Relaxed structures from a DFT study of gaseous SnEtCl2; name: dichloro(ethyl)tin

They can include metastable forms and fragments. An ion may have rearranged or come apart. Learned potentials proposed many of the starting structures.

The neutral form of SnEtCl2 (2 C, 2 Cl, 5 H and 1 Sn atoms, doublet), relaxed in ωB97X-D3(BJ):
10
pbc="F F F"
Sn -0.249 0.406 1.835
C 0.101 -0.143 -1.127
C 0.277 -0.907 0.18
H -0.931 0.184 -1.263
H 0.365 -0.786 -1.973
H 0.743 0.739 -1.163
H -0.377 -1.777 0.256
H 1.307 -1.218 0.357
Cl 1.141 2.273 1.59
Cl -2.377 1.23 1.309

The cation of SnEtCl2 (2 C, 2 Cl, 5 H and 1 Sn atoms, charge +1, singlet), relaxed in ωB97X-D3(BJ):
10
pbc="F F F"
Sn 0.943 -0.585 1.234
C -1.067 0.214 -0.888
C 0.347 0.574 -0.446
H -1.321 0.841 -1.746
H -1.804 0.403 -0.107
H -1.148 -0.828 -1.202
H 1.115 0.375 -1.197
H 0.457 1.609 -0.11
Cl 2.918 -0.535 2.281
Cl -0.44 -2.069 2.183

The anion of SnEtCl2 (2 C, 2 Cl, 5 H and 1 Sn atoms, charge -1, singlet), relaxed in ωB97X-D3(BJ):
10
pbc="F F F"
Sn 1.543 -0.09 1.395
C -0.84 0.085 -0.715
C 0.476 -0.642 -0.453
H -1.543 -0.09 0.104
H -0.677 1.164 -0.771
H -1.322 -0.235 -1.65
H 0.316 -1.727 -0.395
H 1.185 -0.47 -1.274
Cl -0.486 -0.341 2.806
Cl 1.349 2.347 0.952
